Relaxed surfaces of SiGe2 (I4/mmm)

Miller indices refer to the conventional cell with roughly a = 6.9 Å, c = 11.8 Å. A slab's termination, or an adsorbate's site, needn't be the most stable one. Unless it was free, the lattice is the bulk crystal's, which may come from another functional.

A (001) slab (16 Ge and 8 Si atoms), relaxed in r2SCAN:
24
Lattice="6.8391 0 0 0 6.8391 0 0 0 23.7015" pbc="T T F"
Ge 1.357 1.36 6.668
Ge 5.468 5.471 6.668
Ge 5.856 0.971 7.314
Ge 0.968 5.859 7.314
Si 2.195 2.198 8.806
Si 4.629 4.632 8.806
Si 4.577 2.251 8.89
Si 2.248 4.58 8.89
Ge 1.246 1.249 10.801
Ge 5.597 1.23 10.815
Ge 1.227 5.6 10.815
Ge 5.578 5.581 10.801
Ge 2.159 2.162 12.886
Ge 4.647 2.181 12.872
Ge 2.178 4.65 12.872
Ge 4.666 4.669 12.886
Si 5.667 1.16 14.797
Si 1.157 5.67 14.797
Si 1.21 1.213 14.882
Si 5.615 5.618 14.882
Ge 4.388 2.44 16.373
Ge 2.437 4.391 16.373
Ge 2.048 2.051 17.019
Ge 4.776 4.779 17.019

A (100) slab (24 Ge and 12 Si atoms), relaxed in r2SCAN:
36
Lattice="6.8391 0 0 0 11.8528 0 0 0 21.7832" pbc="T T F"
Ge 1.245 4.019 6.77
Ge 5.621 7.83 6.773
Si 5.703 11.828 6.923
Si 1.023 0.009 7.453
Ge 5.842 3.991 7.555
Ge 1.012 7.834 7.58
Ge 4.664 1.899 7.863
Ge 2.182 2.03 7.877
Ge 2.254 9.892 7.861
Ge 4.744 9.856 7.869
Si 2.251 5.84 7.996
Si 4.626 5.989 7.982
Ge 4.68 1.935 10.385
Ge 2.213 1.953 10.395
Si 2.272 5.901 10.394
Si 4.631 5.934 10.381
Ge 2.24 9.905 10.399
Ge 4.708 9.902 10.372
Ge 5.657 3.981 11.318
Ge 1.283 7.859 11.344
Ge 5.655 7.871 11.339
Si 5.719 11.847 11.323
Si 1.239 0.001 11.365
Ge 1.282 3.973 11.38
Si 5.676 11.85 13.733
Si 1.226 11.851 13.755
Ge 1.278 3.941 13.873
Ge 5.622 3.964 13.866
Ge 1.286 7.893 13.852
Ge 5.629 7.873 13.875
Ge 4.35 1.926 14.164
Ge 4.358 9.915 14.155
Si 4.36 5.917 14.267
Si 2.205 5.922 14.83
Ge 2.125 9.94 14.929
Ge 2.121 1.894 14.952

A (101) slab (32 Ge and 16 Si atoms), relaxed in r2SCAN with the first 24 atoms held:
48
Lattice="6.8391 0 0 0 13.6844 0 0 0 25.7475" pbc="T T F"
Ge 1.241 0.657 10.937
Ge 5.599 0.657 10.937
Ge 2.179 7.499 10.937
Ge 4.66 7.499 10.937
Si 2.232 2.831 11.047
Si 4.607 2.831 11.047
Si 1.188 9.673 11.047
Si 5.651 9.673 11.047
Ge 1.241 4.013 12.874
Ge 5.599 4.013 12.874
Ge 2.179 10.856 12.874
Ge 4.66 10.856 12.874
Ge 2.179 6.259 13.086
Ge 4.66 6.259 13.086
Ge 1.241 13.101 13.086
Ge 5.599 13.101 13.086
Si 2.232 0.6 14.913
Si 4.607 0.6 14.913
Si 1.188 7.442 14.913
Si 5.651 7.442 14.913
Ge 1.241 2.773 15.023
Ge 5.599 2.773 15.023
Ge 2.179 9.616 15.023
Ge 4.66 9.616 15.023
Ge 5.585 7.467 7.021
Ge 2.231 9.91 7.036
Ge 5.548 1.765 7.422
Ge 1.052 7.847 7.499
Ge 4.463 9.483 7.766
Ge 1.046 1.738 8.166
Si 4.707 3.695 8.868
Si 2.311 3.754 8.864
Ge 4.738 13.409 8.866
Si 1.221 11.004 8.971
Si 5.674 11.122 8.99
Ge 2.222 13.291 8.95
Ge 1.261 5.985 9.088
Ge 5.589 6.01 9.073
Ge 4.444 4.52 16.421
Si 4.488 12.688 16.694
Si 2.279 12.723 16.766
Ge 2.164 4.196 16.971
Si 1.293 6.527 17.062
Si 5.713 6.484 17.098
Ge 1.321 10.505 17.125
Ge 5.669 10.595 17.055
Ge 4.436 8.488 17.781
Ge 2.112 8.449 18.547

A (102) slab (40 Ge and 20 Si atoms), relaxed in r2SCAN:
60
Lattice="6.8391 0 0 0 18.0993 0 0 0 24.4132" pbc="T T F"
Ge 1.338 5.851 6.948
Si 5.729 1.354 7.128
Si 1.092 1.412 7.422
Ge 2.119 15.236 7.409
Ge 2.155 3.541 7.72
Ge 5.862 5.565 7.715
Ge 4.633 3.398 7.78
Ge 4.43 15.482 8.015
Ge 5.507 11.285 8.212
Si 1.271 17.324 8.365
Si 5.744 17.443 8.366
Ge 0.978 11.445 8.803
Si 2.207 7.076 8.966
Si 4.601 7.181 9.043
Ge 4.704 13.385 9.337
Ge 2.219 13.519 9.301
Ge 1.258 9.179 9.798
Ge 5.614 9.291 9.804
Ge 1.271 3.561 10.03
Ge 5.608 3.602 10.047
Ge 4.673 17.66 10.545
Ge 2.191 17.679 10.553
Si 2.235 5.597 10.81
Si 4.592 5.618 10.84
Ge 1.271 1.596 11.497
Ge 5.649 1.586 11.489
Si 1.218 13.896 11.484
Si 5.675 13.902 11.491
Ge 2.182 9.916 12.01
Ge 4.683 9.954 12.018
Ge 2.201 15.933 12.338
Ge 4.702 15.933 12.355
Ge 1.222 6.182 12.862
Ge 5.601 6.181 12.895
Si 1.212 11.957 12.871
Si 5.668 11.978 12.88
Si 2.284 2.165 13.549
Si 4.642 2.159 13.547
Ge 2.175 8.185 13.814
Ge 4.659 8.222 13.824
Ge 1.271 4.189 14.339
Ge 5.607 4.193 14.329
Ge 1.253 16.659 14.54
Ge 5.607 16.604 14.58
Ge 4.702 12.481 15.039
Ge 2.217 12.343 15.054
Si 2.323 0.604 15.35
Si 4.717 0.66 15.376
Ge 0.973 14.409 15.557
Si 5.729 8.398 16.009
Si 1.254 8.57 15.996
Ge 5.508 14.59 16.159
Ge 4.419 10.37 16.352
Ge 4.77 4.234 16.624
Ge 2.285 4.361 16.629
Ge 1.018 2.205 16.651
Si 1.065 6.396 16.935
Ge 2.108 10.645 16.954
Si 5.707 6.379 17.253
Ge 5.546 1.913 17.396

A (103) slab (24 Ge and 12 Si atoms), relaxed in r2SCAN:
36
Lattice="6.8391 0 0 -3.4196 11.8475 0 0 0 22.0489" pbc="T T F"
Ge 5.362 4.934 6.569
Ge 2.073 8.912 6.701
Si 2.202 1.008 6.994
Ge 0.85 5.059 7.301
Ge -2.473 9.025 7.433
Si 4.381 1.026 7.495
Ge 5.598 2.946 8.143
Ge 1.216 2.808 8.192
Ge 4.679 6.711 8.198
Ge 2.188 6.887 8.198
Si 1.242 10.657 8.15
Si -1.122 10.836 8.187
Ge 2.177 3.092 10.438
Ge 4.654 3.094 10.413
Si -1.198 6.925 10.401
Si 1.178 6.957 10.385
Ge -2.185 10.917 10.354
Ge 2.163 10.913 10.363
Si -1.176 4.896 11.632
Si 1.2 4.928 11.615
Ge -2.175 8.761 11.579
Ge 2.187 8.759 11.604
Ge 2.187 0.936 11.663
Ge 4.678 0.94 11.654
Si 1.124 1.017 13.83
Ge 4.653 4.966 13.819
Ge 2.162 5.142 13.819
Ge -1.214 9.045 13.825
Si 5.599 1.196 13.867
Ge 1.244 8.907 13.874
Si 2.46 10.827 14.522
Ge 2.475 2.828 14.584
Ge -0.848 6.794 14.715
Si -2.2 10.845 15.023
Ge 4.768 2.941 15.316
Ge 1.48 6.919 15.448

A (110) slab (48 Ge and 24 Si atoms), relaxed in r2SCAN with the first 30 atoms held:
72
Lattice="7.6491 0 0 3.0684 14.9874 0 0 0 28.408" pbc="T T F"
Si 4.592 3.747 11.711
Si 6.126 11.241 11.711
Ge 1.501 1.225 11.786
Ge 7.682 6.269 11.786
Ge 3.035 8.719 11.786
Ge 9.216 13.762 11.786
Ge 3.09 2.522 13.113
Ge 6.093 4.972 13.113
Ge 4.625 10.016 13.113
Ge 7.627 12.466 13.113
Si 0 0 13.188
Si 1.534 7.494 13.188
Ge 4.2 1.163 14.868
Si 6.587 1.301 14.868
Ge 7.202 3.613 14.868
Ge 1.981 3.881 14.868
Si 2.596 6.192 14.868
Ge 4.984 6.331 14.868
Ge 5.734 8.656 14.868
Si 8.121 8.795 14.868
Ge 8.736 11.106 14.868
Ge 3.515 11.375 14.868
Si 4.13 13.686 14.868
Ge 6.518 13.825 14.868
Si 0 0 16.547
Si 1.534 7.494 16.547
Ge 3.09 2.522 16.622
Ge 6.093 4.972 16.622
Ge 4.625 10.016 16.622
Ge 7.627 12.466 16.622
Ge 3.09 1.213 7.59
Ge 4.624 8.707 7.59
Ge 8.076 6.618 8
Ge 9.61 14.111 8
Ge 0.802 0.876 8.365
Ge 2.336 8.37 8.365
Si 4.052 3.171 8.798
Si 5.587 10.665 8.798
Ge 5.18 0.068 9.945
Ge 1.123 5.039 9.919
Ge 6.714 7.562 9.945
Ge 2.657 12.533 9.919
Ge 4.215 7.375 9.976
Ge 5.75 14.868 9.976
Ge 8.055 2.657 10.053
Si 3.493 5.056 10.062
Ge 9.589 10.15 10.053
Si 5.027 12.549 10.062
Si 5.701 2.376 10.18
Si 7.236 9.87 10.18
Ge 7.683 6.263 17.773
Ge 9.217 13.756 17.773
Ge 1.508 1.233 18.018
Ge 3.042 8.726 18.018
Si 4.572 3.737 18.118
Si 6.106 11.23 18.118
Ge 8.602 5.191 19.726
Ge 6.799 7.399 19.701
Ge 10.136 12.685 19.726
Ge 8.334 14.893 19.701
Si 5.743 2.292 19.756
Ge 8.128 2.745 19.822
Si 3.389 5.171 19.756
Ge 4.311 7.416 19.825
Si 7.277 9.786 19.756
Ge 9.662 10.238 19.822
Si 4.923 12.665 19.756
Ge 5.845 14.91 19.825
Si 3.901 3.188 20.857
Si 5.435 10.682 20.857
Ge 2.116 1.732 21.45
Ge 3.65 9.226 21.45

A (310) slab (40 Ge and 20 Si atoms), relaxed in r2SCAN with the first 24 atoms held:
60
Lattice="11.8528 0 0 -5.9264 10.8136 0 0 0 24.7136" pbc="T T F"
Ge -3.989 9.436 11.275
Si 0 9.402 11.342
Ge 3.989 9.436 11.275
Si 5.926 5.828 11.433
Ge -1.938 5.895 11.467
Ge 1.938 5.895 11.467
Si 0 7.148 12.093
Ge 3.989 7.082 12.06
Ge 7.864 7.082 12.06
Si 5.926 3.574 12.184
Ge -1.938 3.541 12.251
Ge 1.938 3.541 12.251
Ge 3.989 2.947 13.438
Ge 7.864 2.947 13.438
Si 0 2.914 13.505
Ge -3.989 10.22 13.629
Si 0 10.153 13.596
Ge 3.989 10.22 13.629
Ge 3.989 0.594 14.223
Ge 7.864 0.594 14.223
Si 0 0.66 14.256
Si 0 7.9 14.347
Ge -3.989 7.866 14.414
Ge 3.989 7.866 14.414
Ge -3.879 7.946 6.964
Ge 8.664 0.546 7.071
Si 0.11 7.983 7.1
Si 10.979 0.278 7.605
Ge 3.998 5.267 7.615
Ge 4.054 7.606 7.882
Si 5.985 8.985 7.898
Ge 2.124 9.063 7.872
Si 0.02 6.021 8.213
Ge -1.864 8.661 8.194
Ge 7.827 5.969 8.303
Ge 4.036 1.571 8.868
Ge -1.943 5.027 9.082
Ge 2.007 5.037 9.097
Si 5.84 4.976 9.18
Si 0.021 1.54 9.325
Ge 7.929 1.545 9.286
Ge 2.052 2.674 9.872
Si 5.921 2.728 9.917
Ge 9.93 2.726 9.967
Si 5.897 10.08 10.028
Ge 1.94 10.059 10.142
Ge -1.927 10.192 10.12
Si -0.144 3.806 15.749
Ge 7.742 3.967 15.728
Ge 1.943 5 15.741
Si 5.801 5.267 15.68
Ge 1.929 7.37 15.704
Ge 4.017 3.715 15.84
Ge -2.044 5.226 15.76
Si 5.912 7.485 15.751
Ge -1.946 7.579 15.761
Si -0.871 1.613 16.151
Ge 7.056 1.712 16.513
Ge 8.98 0.248 16.718
Ge 4.5 1.34 16.673

A (213) slab (40 Ge and 20 Si atoms), relaxed in r2SCAN:
60
Lattice="7.6491 0 0 3.0575 14.984 0 0 0 25.8911" pbc="T T F"
Ge 7.878 4.455 7.325
Ge 8.215 11.748 7.294
Ge 4.885 14.295 7.381
Si 3.237 1.127 7.906
Ge 1.776 6.267 7.887
Si 6.737 10.016 7.967
Ge 1.653 2.822 8.589
Ge 7.71 7.907 8.642
Si 6.296 12.725 8.65
Ge 5.458 0.91 9.14
Ge 2.412 10.966 9.12
Ge 0.502 0.678 9.202
Ge 6.52 5.772 9.16
Si 3.94 5.938 9.226
Si 4.923 10.909 9.237
Si 3.029 3.952 10.171
Ge 7.606 13.852 10.243
Ge 9.21 8.909 10.271
Ge 4.565 2.345 11.006
Si 3.076 7.247 11.024
Ge 9.248 12.292 11.088
Ge 7.192 5.316 11.548
Ge 5.595 10.308 11.528
Si 0.999 0.294 11.584
Ge 3.399 0.323 11.84
Si 1.955 5.3 11.761
Ge 8.046 10.29 11.921
Ge 4.556 8.3 12.545
Ge 6.155 3.3 12.563
Si 3.074 13.372 12.601
Si 7.632 1.612 13.29
Ge 6.15 6.684 13.347
Ge 4.551 11.684 13.328
Ge 2.66 4.694 13.97
Si 8.752 9.684 14.13
Ge 7.308 14.661 14.051
Ge 3.514 9.668 14.343
Si 9.708 14.69 14.307
Ge 5.112 4.676 14.363
Ge 1.459 2.692 14.803
Si 7.63 7.737 14.867
Ge 6.141 12.639 14.885
Ge 3.1 1.132 15.648
Ge 1.497 6.075 15.62
Si 7.678 11.032 15.72
Si 5.783 4.075 16.654
Si 6.766 9.046 16.665
Ge 4.187 9.212 16.731
Ge 10.205 14.306 16.689
Ge 8.295 4.018 16.771
Ge 5.249 14.074 16.751
Si 4.411 2.259 17.241
Ge 2.997 7.077 17.249
Ge 9.054 12.162 17.302
Si 3.969 4.968 17.924
Ge 8.931 8.717 18.004
Si 7.469 13.857 17.985
Ge 5.822 0.689 18.51
Ge 2.492 3.236 18.597
Ge 2.829 10.529 18.566

A (105) slab (40 Ge and 20 Si atoms), relaxed in r2SCAN:
60
Lattice="6.8391 0 0 -3.4196 18.0958 0 0 0 24.4901" pbc="T T F"
Ge 5.501 3.29 6.681
Si 1.318 16.823 6.994
Ge 0.988 3.329 7.333
Ge 2.127 7.476 7.532
Si -0.862 16.997 7.642
Ge 1.216 0.908 7.741
Ge 5.557 0.953 7.76
Ge 4.442 7.418 8.121
Ge 4.725 4.973 8.429
Ge 2.251 5.137 8.49
Si -1.121 11.35 8.676
Si 1.079 11.317 8.891
Ge -2.181 15.534 9.035
Ge 2.144 15.602 8.976
Si 1.263 8.996 9.227
Si -1.11 9.082 9.288
Ge -2.162 13.156 9.846
Ge 2.201 13.207 9.821
Ge 2.193 1.133 10.027
Ge 4.675 1.139 10.028
Si 1.217 4.978 10.668
Si 5.672 4.969 10.656
Ge -1.218 16.897 10.863
Ge 1.259 16.911 10.856
Si 1.183 2.756 11.44
Si 5.67 2.752 11.448
Ge 2.197 8.824 11.451
Ge 4.694 8.834 11.473
Ge -1.217 12.91 12.139
Ge 1.275 12.922 12.133
Ge 2.199 6.466 12.296
Ge 4.691 6.47 12.273
Ge 1.275 10.556 12.947
Ge -1.223 10.556 12.981
Si -2.234 16.628 12.993
Si 2.254 16.634 12.981
Ge 2.186 2.483 13.563
Ge 4.663 2.479 13.58
Si -2.198 14.405 13.756
Si 2.259 14.414 13.762
Ge 4.663 0.146 14.412
Ge 2.182 0.154 14.403
Ge 1.272 6.183 14.597
Ge 5.636 6.218 14.574
Si 2.3 10.299 15.136
Si 4.673 10.397 15.202
Ge 1.314 3.796 15.434
Ge 5.642 3.839 15.407
Si 4.503 8.077 15.551
Si 2.302 8.025 15.718
Ge -1.162 14.259 15.937
Ge 1.31 14.386 15.981
Ge 1.001 11.951 16.3
Ge 5.642 0.266 16.664
Ge 1.289 0.462 16.689
Si 4.383 2.339 16.816
Ge -1.314 11.92 16.906
Ge -2.378 16.111 17.076
Si 2.198 2.63 17.425
Ge 2.131 16.039 17.714
